Relaxed structures: R-3c AlF3(10-14) on F-43m InP(110)

3 cells of AlF3(10-14) on 4 of InP(110), with [3-2-1-1] along [1-10]; the film is strained by +0.2% and −1.9% in the plane and −0.2% along its normal. The learned potential PET-MAD placed the film on the substrate, for up to three pairs of terminations. DFT then relaxed up to 6 Å on each side of the interface, with the rest of the substrate held and the rest of the film rigid, and the same atoms of each slab alone.

The strained slab of R-3c AlF3(10-14) alone (48 Al and 144 F atoms), relaxed in r2SCAN+rVV10:
192
Lattice="8.3241 0 0 0 11.772 0 0 0 33.6" pbc="T T F"
F 1.25 4.73 6.84
F 3.949 0.849 6.891
F 7.802 1.256 6.941
F 5.003 5.269 6.883
F 6.671 8.758 6.933
F 2.207 9.205 6.883
Al 4.677 0.339 8.276
F 5.797 1.732 8.338
Al 7.534 2.17 8.287
F 0.885 2.784 8.345
Al 1.913 4.258 8.273
F 3.031 5.654 8.345
Al 4.762 6.118 8.277
F 6.447 6.714 8.329
Al 7.433 8.211 8.289
F 0.239 9.592 8.342
Al 1.978 10.045 8.283
F 3.669 10.629 8.348
F 3.164 3.284 9.12
F 7.013 3.691 9.114
F 0.371 7.218 9.121
F 4.263 7.628 9.128
F 5.939 11.136 9.122
F 1.473 11.558 9.125
F 3.893 0.928 9.738
F 1.112 4.862 9.725
F 5.05 5.182 9.74
F 2.27 9.099 9.744
F 7.812 1.251 9.761
F 6.65 8.776 9.759
Al 0.725 0.372 10.69
F 1.774 1.817 10.703
Al 3.47 2.38 10.685
F 5.182 2.886 10.706
Al 6.278 4.296 10.68
F 7.327 5.742 10.698
Al 0.695 6.306 10.681
F 2.405 6.814 10.698
Al 3.501 8.222 10.686
F 4.543 9.668 10.709
Al 6.236 10.232 10.69
F 7.949 10.738 10.704
F 7.471 3.373 11.647
F 3 3.814 11.649
F 1.918 11.217 11.648
F 5.77 11.668 11.648
F 4.694 7.302 11.652
F 0.222 7.735 11.652
F 8.274 0.998 12.206
F 3.796 1.436 12.201
F 5.498 4.929 12.195
F 1.031 5.358 12.195
F 2.716 8.844 12.2
F 6.572 9.289 12.206
Al 5.005 0.49 13.172
F 6.085 1.908 13.175
Al 7.78 2.452 13.172
F 1.153 2.993 13.168
Al 2.23 4.413 13.172
F 3.311 5.832 13.175
Al 5.005 6.376 13.172
F 6.702 6.917 13.168
Al 7.78 8.338 13.172
F 0.536 9.756 13.175
Al 2.231 10.3 13.172
F 3.927 10.841 13.168
F 3.413 3.488 14.168
F 7.305 3.881 14.167
F 0.639 7.412 14.168
F 4.53 7.805 14.167
F 6.188 11.336 14.168
F 1.756 11.729 14.167
F 4.206 1.103 14.666
F 8.1 1.496 14.665
F 1.431 5.027 14.666
F 5.325 5.42 14.665
F 6.981 8.951 14.666
F 2.551 9.344 14.665
Al 0.957 0.57 15.662
F 2.037 1.989 15.665
Al 3.732 2.533 15.662
F 5.429 3.074 15.657
Al 6.506 4.494 15.662
F 7.587 5.913 15.665
Al 0.957 6.457 15.662
F 2.654 6.998 15.657
Al 3.732 8.418 15.662
F 4.812 9.837 15.665
Al 6.507 10.381 15.662
F 8.204 10.922 15.657
F 6.032 0.038 16.657
F 7.69 3.569 16.657
F 3.257 3.962 16.657
F 4.915 7.493 16.657
F 0.483 7.886 16.657
F 2.14 11.417 16.657
F 0.158 1.184 17.156
F 4.052 1.577 17.155
F 5.708 5.108 17.156
F 1.278 5.501 17.155
F 2.933 9.032 17.156
F 6.827 9.425 17.155
F 1.381 3.155 18.147
F 6.931 7.079 18.147
F 4.156 11.003 18.147
Al 5.233 0.651 18.152
F 6.314 2.07 18.155
Al 8.009 2.614 18.151
Al 2.459 4.575 18.152
F 3.539 5.994 18.155
Al 5.234 6.538 18.151
Al 8.008 8.499 18.152
F 0.764 9.918 18.155
Al 2.459 10.462 18.151
F 1.984 0.119 19.146
F 3.642 3.649 19.147
F 7.534 4.043 19.146
F 0.867 7.574 19.147
F 4.759 7.967 19.146
F 6.417 11.498 19.147
F 4.435 1.265 19.646
F 0.005 1.658 19.645
F 1.66 5.189 19.646
F 5.554 5.582 19.645
F 7.209 9.113 19.646
F 2.779 9.506 19.645
Al 1.186 0.732 20.642
F 2.266 2.15 20.645
Al 3.961 2.695 20.641
F 5.658 3.236 20.637
Al 6.735 4.656 20.642
F 7.815 6.074 20.645
Al 1.186 6.619 20.641
F 2.883 7.16 20.637
Al 3.961 8.58 20.642
F 5.041 9.998 20.645
Al 6.736 10.543 20.641
F 0.108 11.084 20.637
F 6.256 0.221 21.623
F 7.941 3.712 21.617
F 3.481 4.145 21.623
F 5.167 7.636 21.617
F 0.706 8.069 21.623
F 2.392 11.56 21.617
F 0.415 1.327 22.166
F 4.269 1.77 22.165
F 5.964 5.251 22.166
F 1.494 5.694 22.165
F 3.19 9.175 22.166
F 7.043 9.618 22.165
Al 5.465 0.848 23.135
F 6.557 2.263 23.113
Al 8.27 2.765 23.133
F 1.645 3.324 23.109
Al 2.69 4.772 23.135
F 3.782 6.187 23.113
Al 5.495 6.689 23.133
F 7.194 7.248 23.109
Al 8.239 8.696 23.135
F 1.007 10.111 23.113
Al 2.721 10.613 23.133
F 4.42 11.172 23.109
F 2.311 0.292 24.086
F 3.914 3.902 24.096
F 7.86 4.216 24.086
F 1.139 7.826 24.096
F 5.086 8.14 24.086
F 6.688 11.75 24.096
F 4.711 1.438 24.696
F 0.253 1.857 24.691
F 1.937 5.362 24.696
F 5.802 5.781 24.691
F 7.486 9.286 24.696
F 3.027 9.705 24.691
F 2.517 2.365 25.47
F 5.938 3.413 25.469
F 8.067 6.29 25.47
F 3.163 7.337 25.469
F 5.292 10.213 25.47
F 0.389 11.261 25.469
Al 1.507 0.884 25.551
Al 4.209 2.943 25.558
Al 7.057 4.808 25.551
Al 1.434 6.867 25.558
Al 4.282 8.732 25.551
Al 6.983 10.791 25.558
F 2.178 0.414 26.983
F 3.998 3.695 27.01
F 7.727 4.338 26.983
F 1.223 7.619 27.01
F 4.952 8.262 26.983
F 6.773 11.543 27.01

The interface (48 Al, 144 F, 44 In and 44 P atoms), relaxed in r2SCAN+rVV10:
280
Lattice="8.3241 0 0 0 11.772 0 0 0 56" pbc="T T F"
P 2.079 4.235 6.705
P 6.241 4.235 6.705
P 2.079 10.121 6.705
P 6.241 10.121 6.705
In 4.16 5.468 7.366
In 8.322 5.468 7.366
In 4.16 11.354 7.366
In 8.322 11.354 7.366
In 2.084 2.93 8.926
In 6.246 2.93 8.926
In 2.084 8.816 8.926
In 6.246 8.816 8.926
P 0.002 1.466 9.026
P 4.164 1.466 9.026
P 0.002 7.352 9.026
P 4.164 7.352 9.026
P 2.082 4.383 11.06
P 6.244 4.383 11.06
In 0.002 5.865 11.12
In 4.164 5.865 11.12
P 2.082 10.269 11.06
P 6.244 10.269 11.06
In 0.002 11.752 11.12
In 4.164 11.752 11.12
P 0 1.472 13.166
P 4.162 1.472 13.166
In 2.081 2.943 13.166
In 6.243 2.943 13.166
P 0 7.358 13.166
P 4.162 7.358 13.166
In 2.081 8.829 13.166
In 6.243 8.829 13.166
In 0 0 15.247
In 4.162 0 15.247
P 2.081 4.415 15.247
P 6.243 4.415 15.247
In 0 5.886 15.247
In 4.162 5.886 15.247
P 2.081 10.3 15.247
P 6.243 10.3 15.247
P 0 1.472 17.328
P 4.162 1.472 17.328
In 2.081 2.943 17.328
In 6.243 2.943 17.328
P 0 7.358 17.328
P 4.162 7.358 17.328
In 2.081 8.829 17.328
In 6.243 8.829 17.328
In 0 0 19.409
In 4.162 0 19.409
P 2.081 4.415 19.409
P 6.243 4.415 19.409
In 0 5.886 19.409
In 4.162 5.886 19.409
P 2.081 10.3 19.409
P 6.243 10.3 19.409
P 0 1.472 21.49
P 4.162 1.472 21.49
In 2.081 2.943 21.49
In 6.243 2.943 21.49
P 0 7.358 21.49
P 4.162 7.358 21.49
In 2.081 8.829 21.49
In 6.243 8.829 21.49
In 0.004 5.814 23.481
In 4.137 5.847 23.529
In 0.002 11.746 23.518
P 2.08 4.347 23.627
P 6.225 4.377 23.627
P 2.084 10.283 23.618
P 6.246 10.269 23.617
In 4.167 11.754 23.551
P 0.056 7.36 25.48
P 4.099 7.419 25.533
P 0.007 1.487 25.562
P 4.154 1.478 25.628
In 6.247 8.72 25.703
In 2.094 2.937 25.816
In 6.236 2.909 25.777
In 2.056 8.905 25.82
In 0.067 5.615 27.255
In 8.155 11.491 27.325
In 4.173 5.802 27.41
In 4.079 11.552 27.466
P 6.288 4.419 27.849
P 6.166 10.062 27.852
P 2.157 4.369 27.951
P 1.94 10.271 27.997
F 0.012 7.327 28.686
F 3.8 8.244 28.727
F 8.194 1.441 28.78
F 5.358 0.679 29.087
F 2.933 1.647 29.197
F 4.38 5.996 29.575
Al 3.021 8.938 30.081
Al 2.803 3.053 30.174
F 4.522 3.56 30.199
F 4.056 10.435 30.193
Al 5.694 11.139 30.219
Al 5.599 5 30.296
F 6.813 6.368 30.317
F 1.809 7.601 30.272
F 7.445 11.521 30.345
Al 0.144 1.215 30.444
Al 0.098 7.137 30.375
F 1.05 2.711 30.488
F 1.379 0.276 31.225
F 6.826 4.054 31.217
F 2.448 4.531 31.235
F 7.942 8.548 31.225
F 4.086 8.093 31.29
F 5.239 0.605 31.423
F 2.106 9.705 31.543
F 6.019 9.996 31.63
F 0.483 6.026 31.673
F 7.548 1.76 31.823
F 3.194 2.151 31.757
F 4.944 5.622 31.887
Al 1.661 5.135 32.739
F 2.71 6.571 32.748
F 6.105 7.695 32.75
Al 7.143 9.138 32.746
F 8.27 10.52 32.723
Al 1.658 11.021 32.711
Al 4.363 1.273 32.793
F 5.429 2.712 32.823
Al 7.13 3.23 32.798
F 0.515 3.764 32.786
Al 4.408 7.118 32.752
F 3.328 11.584 32.787
F 1.135 0.679 33.747
F 0.016 8.195 33.745
F 5.569 0.363 33.811
F 2.818 4.232 33.756
F 6.693 4.672 33.756
F 3.918 8.548 33.762
F 0.835 5.817 34.217
F 6.353 9.748 34.221
F 1.946 10.058 34.203
F 3.566 1.859 34.284
F 7.482 2.275 34.282
F 4.714 6.196 34.284
Al 0.352 1.337 35.259
F 1.432 2.755 35.262
Al 3.127 3.3 35.258
F 4.824 3.841 35.254
Al 5.901 5.261 35.259
F 6.981 6.679 35.262
Al 0.352 7.224 35.258
F 2.049 7.765 35.254
Al 3.126 9.185 35.259
F 4.207 10.603 35.262
Al 5.902 11.148 35.258
F 7.598 11.689 35.254
F 1.535 0.411 36.254
F 5.427 0.805 36.253
F 7.084 4.335 36.254
F 2.652 4.729 36.253
F 4.31 8.259 36.254
F 8.201 8.653 36.253
F 7.877 1.951 36.753
F 3.447 2.343 36.752
F 5.102 5.875 36.753
F 0.672 6.268 36.752
F 2.328 9.799 36.753
F 6.222 10.191 36.752
Al 4.628 1.418 37.748
Al 7.403 3.38 37.748
F 0.776 3.921 37.744
Al 1.853 5.342 37.748
Al 4.628 7.304 37.748
F 6.325 7.846 37.744
Al 7.403 9.266 37.748
Al 1.854 11.228 37.748
F 3.551 11.77 37.744
F 5.708 2.836 37.751
F 2.934 6.76 37.751
F 0.159 10.684 37.751
F 5.811 0.492 38.744
F 1.379 0.885 38.743
F 3.037 4.416 38.744
F 6.928 4.809 38.743
F 0.262 8.34 38.744
F 4.154 8.733 38.743
F 3.829 2.031 39.243
F 7.723 2.424 39.242
F 1.055 5.955 39.243
F 4.949 6.348 39.242
F 6.604 9.879 39.243
F 2.174 10.272 39.242
F 7.827 0.078 40.233
Al 0.58 1.498 40.238
F 1.661 2.917 40.241
Al 3.355 3.461 40.238
F 5.052 4.002 40.233
Al 6.13 5.423 40.238
F 7.21 6.841 40.241
Al 0.581 7.385 40.238
F 2.278 7.926 40.233
Al 3.355 9.347 40.238
F 4.435 10.765 40.241
Al 6.13 11.309 40.238
F 1.764 0.573 41.233
F 5.655 0.966 41.233
F 7.313 4.497 41.233
F 2.881 4.89 41.233
F 4.538 8.421 41.233
F 0.106 8.814 41.233
F 8.106 2.112 41.732
F 3.676 2.505 41.731
F 5.331 6.036 41.732
F 0.901 6.429 41.731
F 2.556 9.96 41.732
F 6.45 10.353 41.731
F 3.779 0.159 42.723
Al 4.857 1.579 42.728
F 5.937 2.998 42.731
Al 7.632 3.542 42.727
F 1.005 4.083 42.723
Al 2.082 5.503 42.728
F 3.162 6.922 42.731
Al 4.857 7.466 42.727
F 6.554 8.007 42.723
Al 7.631 9.427 42.728
F 0.388 10.846 42.731
Al 2.082 11.39 42.727
F 6.06 0.64 43.683
F 1.615 1.053 43.73
F 3.285 4.564 43.683
F 7.164 4.977 43.73
F 0.51 8.488 43.683
F 4.389 8.901 43.73
F 4.08 2.179 44.241
F 1.305 6.103 44.241
F 6.854 10.027 44.241
F 7.954 2.62 44.252
F 5.179 6.544 44.252
F 2.405 10.468 44.252
F 8.093 0.261 45.191
Al 0.825 1.696 45.232
F 1.899 3.121 45.211
Al 3.611 3.633 45.206
F 5.318 4.185 45.191
Al 6.374 5.62 45.232
F 7.448 7.045 45.211
Al 0.837 7.557 45.206
F 2.543 8.109 45.191
Al 3.6 9.544 45.232
F 4.673 10.969 45.211
Al 6.386 11.481 45.206
F 5.965 1.18 46.134
F 3.191 5.104 46.134
F 0.416 9.028 46.134
F 2.037 0.843 46.23
F 7.587 4.767 46.23
F 4.812 8.691 46.23
F 0.065 2.277 46.788
F 3.915 2.739 46.762
F 5.614 6.202 46.788
F 1.141 6.663 46.762
F 2.84 10.126 46.788
F 6.69 10.587 46.762
F 6.164 3.28 47.537
F 3.389 7.204 47.537
F 0.615 11.128 47.537
F 4.029 0.422 47.579
Al 5.193 1.78 47.604
F 1.254 4.346 47.579
Al 2.418 5.704 47.604
F 6.803 8.27 47.579
Al 7.968 9.628 47.604
Al 7.888 3.742 47.674
Al 5.114 7.666 47.674
Al 2.339 11.59 47.674
F 5.962 1.267 48.963
F 3.188 5.191 48.963
F 0.413 9.115 48.963
F 2.224 0.19 49.271
F 7.773 4.114 49.271
F 4.999 8.038 49.271

The strained slab of R-3c AlF3(10-14) alone (48 Al and 144 F atoms), relaxed in r2SCAN+rVV10:
192
Lattice="8.3241 0 0 0 11.772 0 0 0 34.56" pbc="T T F"
F 7.744 1.63 7.198
F 2.122 9.527 7.242
F 3.102 2.228 7.252
F 4.809 5.657 7.303
F 0.357 6.062 7.319
F 5.923 9.934 7.355
Al 0.045 1.183 8.647
F 1.15 2.587 8.746
Al 2.879 3.058 8.657
F 4.571 3.643 8.726
Al 5.56 5.136 8.669
F 6.687 6.522 8.722
Al 0.099 6.965 8.673
F 1.779 7.573 8.731
Al 2.813 9.041 8.655
F 3.922 10.45 8.72
Al 5.661 10.869 8.688
F 7.332 11.493 8.727
F 1.285 0.202 9.506
F 5.143 0.625 9.513
F 6.82 4.149 9.508
F 2.368 4.562 9.518
F 4.058 8.064 9.522
F 7.914 8.48 9.524
F 7.549 1.795 10.091
F 3.175 2.111 10.122
F 4.784 5.706 10.148
F 0.387 6.035 10.146
F 2.018 9.638 10.118
F 5.936 9.964 10.175
Al 4.398 1.224 11.075
F 5.448 2.665 11.094
Al 7.137 3.236 11.066
F 0.522 3.747 11.092
Al 1.62 5.152 11.082
F 2.666 6.599 11.092
Al 4.362 7.159 11.085
F 6.078 7.656 11.098
Al 7.171 9.071 11.089
F 8.221 10.519 11.093
Al 1.592 11.078 11.078
F 3.299 11.59 11.1
F 6.663 4.67 12.041
F 5.595 0.308 12.05
F 1.12 0.735 12.052
F 2.814 4.232 12.053
F 0.04 8.149 12.054
F 3.894 8.589 12.056
F 3.615 1.852 12.593
F 7.472 2.283 12.581
F 0.832 5.775 12.595
F 4.7 6.219 12.603
F 6.386 9.698 12.606
F 1.919 10.13 12.593
Al 0.348 1.341 13.57
F 1.429 2.76 13.573
Al 3.123 3.304 13.57
F 4.82 3.845 13.566
Al 5.898 5.265 13.57
F 6.978 6.684 13.573
Al 0.349 7.228 13.57
F 2.046 7.769 13.566
Al 3.123 9.189 13.57
F 4.203 10.608 13.573
Al 5.898 11.152 13.57
F 7.595 11.693 13.566
F 1.532 0.416 14.565
F 5.423 0.809 14.565
F 7.081 4.34 14.565
F 2.648 4.733 14.565
F 4.306 8.264 14.565
F 8.198 8.657 14.565
F 7.874 1.955 15.064
F 3.443 2.348 15.063
F 5.099 5.879 15.064
F 0.669 6.272 15.063
F 2.324 9.803 15.064
F 6.218 10.196 15.063
F 3.547 0.002 16.055
Al 4.625 1.422 16.06
F 5.705 2.84 16.063
Al 7.4 3.385 16.06
F 0.773 3.926 16.055
Al 1.85 5.346 16.06
F 2.93 6.764 16.063
Al 4.625 7.309 16.06
F 6.322 7.85 16.055
Al 7.399 9.27 16.06
F 0.156 10.688 16.063
Al 1.85 11.233 16.06
F 5.808 0.496 17.055
F 1.375 0.89 17.055
F 3.033 4.42 17.055
F 6.925 4.814 17.055
F 0.259 8.344 17.055
F 4.15 8.738 17.055
F 3.826 2.036 17.554
F 7.72 2.429 17.553
F 1.051 5.96 17.554
F 4.945 6.353 17.553
F 6.601 9.884 17.554
F 2.171 10.277 17.553
F 7.824 0.083 18.545
Al 0.577 1.503 18.55
Al 3.352 3.466 18.549
F 5.049 4.007 18.545
Al 6.126 5.427 18.55
Al 0.577 7.389 18.549
F 2.274 7.931 18.545
Al 3.352 9.351 18.55
Al 6.127 11.314 18.549
F 1.657 2.921 18.553
F 7.207 6.845 18.553
F 4.432 10.769 18.553
F 1.76 0.577 19.545
F 5.652 0.971 19.544
F 7.31 4.501 19.545
F 2.877 4.895 19.544
F 4.535 8.425 19.545
F 0.102 8.819 19.544
F 8.102 2.116 20.044
F 3.672 2.509 20.043
F 5.328 6.04 20.044
F 0.897 6.433 20.043
F 2.553 9.964 20.044
F 6.447 10.357 20.043
F 3.776 0.164 21.035
Al 4.853 1.584 21.04
F 5.934 3.002 21.043
Al 7.628 3.546 21.039
F 1.001 4.088 21.035
Al 2.079 5.508 21.04
F 3.159 6.926 21.043
Al 4.854 7.47 21.039
F 6.551 8.011 21.035
Al 7.628 9.432 21.04
F 0.384 10.85 21.043
Al 2.079 11.394 21.039
F 6.056 0.645 21.995
F 1.611 1.058 22.041
F 3.282 4.569 21.995
F 7.161 4.982 22.041
F 0.507 8.493 21.995
F 4.386 8.906 22.041
F 4.076 2.183 22.553
F 7.951 2.624 22.563
F 1.301 6.107 22.553
F 5.176 6.548 22.563
F 6.851 10.031 22.553
F 2.401 10.472 22.563
F 8.089 0.265 23.503
Al 0.822 1.701 23.543
F 1.895 3.125 23.522
Al 3.608 3.637 23.518
F 5.315 4.189 23.503
Al 6.371 5.625 23.543
F 7.445 7.049 23.522
Al 0.833 7.561 23.518
F 2.54 8.113 23.503
Al 3.596 9.549 23.543
F 4.67 10.973 23.522
Al 6.383 11.485 23.518
F 5.962 1.184 24.445
F 3.187 5.108 24.445
F 0.412 9.032 24.445
F 2.034 0.847 24.542
F 7.583 4.771 24.542
F 4.809 8.695 24.542
F 0.062 2.282 25.1
F 3.912 2.743 25.074
F 5.611 6.206 25.1
F 1.137 6.668 25.074
F 2.836 10.13 25.1
F 6.687 10.591 25.074
F 6.161 3.284 25.849
F 3.386 7.208 25.849
F 0.611 11.133 25.849
F 4.025 0.426 25.891
Al 5.19 1.784 25.916
F 1.25 4.35 25.891
Al 2.415 5.708 25.916
F 6.8 8.274 25.891
Al 7.965 9.632 25.916
Al 7.885 3.746 25.986
Al 5.11 7.67 25.986
Al 2.336 11.594 25.986
F 5.959 1.271 27.275
F 3.184 5.195 27.275
F 0.409 9.119 27.275
F 2.22 0.195 27.583
F 7.77 4.119 27.583
F 4.995 8.043 27.583

The strained slab of R-3c AlF3(10-14) alone (48 Al and 144 F atoms), relaxed in r2SCAN+rVV10:
192
Lattice="8.3241 0 0 0 11.772 0 0 0 33.6" pbc="T T F"
F 0.294 0.169 6.78
F 7.603 7.468 6.824
F 3.099 7.983 6.804
F 4.896 11.34 6.783
F 1.987 3.58 6.875
F 5.923 3.93 6.873
Al 0.082 0.971 8.202
Al 2.768 3.034 8.219
F 3.905 4.414 8.246
Al 5.644 4.851 8.213
Al 0.007 6.949 8.208
Al 2.869 8.799 8.212
Al 5.571 10.869 8.208
F 6.679 0.497 8.296
F 1.779 1.541 8.267
F 7.319 5.471 8.266
F 1.139 8.332 8.273
F 4.553 9.392 8.283
F 4.041 2.056 9.056
F 7.917 2.475 9.066
F 1.261 5.96 9.06
F 5.13 6.372 9.052
F 6.825 9.891 9.059
F 2.358 10.31 9.055
F 0.385 0.014 9.66
F 2.004 3.61 9.7
F 5.926 3.939 9.695
F 7.538 7.535 9.674
F 3.16 7.851 9.672
F 4.764 11.466 9.665
F 2.657 0.576 10.636
Al 4.349 1.145 10.616
F 6.06 1.65 10.644
Al 7.159 3.056 10.63
F 8.204 4.502 10.648
Al 1.573 5.066 10.628
F 3.286 5.569 10.635
Al 4.388 6.975 10.618
F 5.436 8.419 10.641
Al 7.127 8.989 10.623
F 0.514 9.495 10.639
Al 1.607 10.905 10.617
F 0.033 2.135 11.593
F 3.882 2.574 11.596
F 5.579 6.054 11.592
F 1.105 6.499 11.595
F 2.8 9.981 11.589
F 6.652 10.427 11.588
F 4.689 0.193 12.129
F 6.369 3.678 12.143
F 1.902 4.119 12.145
F 3.603 7.617 12.129
F 7.457 8.038 12.136
F 0.82 11.537 12.128
F 6.963 0.665 13.116
Al 0.334 1.21 13.113
F 2.031 1.751 13.109
Al 3.108 3.171 13.113
F 4.189 4.589 13.116
Al 5.883 5.134 13.113
F 7.58 5.675 13.109
Al 0.334 7.095 13.113
F 1.414 8.513 13.116
Al 3.109 9.058 13.113
F 4.806 9.599 13.109
Al 5.883 11.019 13.113
F 4.291 2.245 14.109
F 8.183 2.639 14.108
F 1.517 6.169 14.109
F 5.408 6.563 14.108
F 7.066 10.093 14.109
F 2.634 10.487 14.108
F 0.654 0.254 14.607
F 2.309 3.785 14.608
F 6.203 4.178 14.607
F 7.859 7.709 14.608
F 3.429 8.102 14.607
F 5.084 11.633 14.608
F 2.915 0.746 15.606
Al 4.61 1.291 15.603
F 6.307 1.832 15.598
Al 7.385 3.252 15.603
F 0.141 4.67 15.606
Al 1.836 5.215 15.603
F 3.533 5.756 15.598
Al 4.61 7.176 15.603
F 5.69 8.594 15.606
Al 7.385 9.139 15.603
F 0.758 9.68 15.598
Al 1.835 11.1 15.603
F 0.244 2.326 16.598
F 4.135 2.72 16.598
F 5.793 6.25 16.598
F 1.361 6.644 16.598
F 3.018 10.174 16.598
F 6.91 10.568 16.598
F 4.93 0.334 17.096
F 6.586 3.866 17.097
F 2.156 4.258 17.096
F 3.811 7.79 17.097
F 7.705 8.182 17.096
F 1.036 11.714 17.097
F 7.192 0.827 18.096
Al 0.562 1.371 18.093
F 2.259 1.913 18.088
Al 3.337 3.333 18.093
F 4.417 4.751 18.096
Al 6.112 5.295 18.093
F 7.809 5.837 18.088
Al 0.562 7.257 18.093
F 1.642 8.675 18.096
Al 3.337 9.219 18.093
F 5.034 9.761 18.088
Al 6.112 11.181 18.093
F 4.52 2.407 19.088
F 0.088 2.8 19.088
F 1.745 6.331 19.088
F 5.637 6.724 19.088
F 7.295 10.255 19.088
F 2.862 10.649 19.088
F 5.313 0.022 19.587
F 0.883 0.415 19.586
F 2.538 3.946 19.587
F 6.432 4.339 19.586
F 8.088 7.87 19.587
F 3.657 8.263 19.586
F 3.144 0.908 20.586
Al 4.839 1.452 20.582
F 6.536 1.993 20.578
Al 7.613 3.414 20.583
F 0.369 4.832 20.586
Al 2.064 5.376 20.582
F 3.761 5.917 20.578
Al 4.838 7.338 20.583
F 5.919 8.756 20.586
Al 7.614 9.3 20.582
F 0.986 9.841 20.578
Al 2.064 11.262 20.583
F 0.499 2.49 21.564
F 4.358 2.896 21.564
F 6.048 6.414 21.564
F 1.583 6.82 21.564
F 3.274 10.338 21.564
F 7.133 10.743 21.564
F 1.29 0.085 22.105
F 5.15 0.526 22.106
F 6.839 4.009 22.105
F 2.375 4.45 22.106
F 4.064 7.933 22.105
F 7.924 8.374 22.106
F 7.429 1.021 23.036
F 2.514 2.084 23.045
F 4.654 4.945 23.036
F 8.063 6.008 23.045
F 1.879 8.869 23.036
F 5.289 9.932 23.045
Al 0.815 1.532 23.067
Al 3.575 3.52 23.073
Al 6.364 5.456 23.067
Al 0.8 7.444 23.073
Al 3.589 9.38 23.067
Al 6.35 11.368 23.073
F 4.809 2.657 24.044
F 2.034 6.581 24.044
F 7.584 10.505 24.044
F 0.418 2.971 24.053
F 5.968 6.895 24.053
F 3.193 10.819 24.053
F 5.605 0.159 24.639
F 1.11 0.64 24.633
F 2.831 4.083 24.639
F 6.659 4.564 24.633
F 0.056 8.007 24.639
F 3.884 8.488 24.633
F 3.418 1.112 25.361
F 6.83 2.168 25.357
F 0.643 5.036 25.361
F 4.055 6.093 25.357
F 6.192 8.96 25.361
F 1.28 10.017 25.357
Al 5.114 1.659 25.485
Al 7.894 3.603 25.493
Al 2.339 5.583 25.485
Al 5.12 7.527 25.493
Al 7.889 9.507 25.485
Al 2.345 11.451 25.493
F 4.957 2.235 27.017
F 2.182 6.159 27.017
F 7.732 10.083 27.017
F 8.306 3.324 27.057
F 5.531 7.247 27.057
F 2.756 11.171 27.057
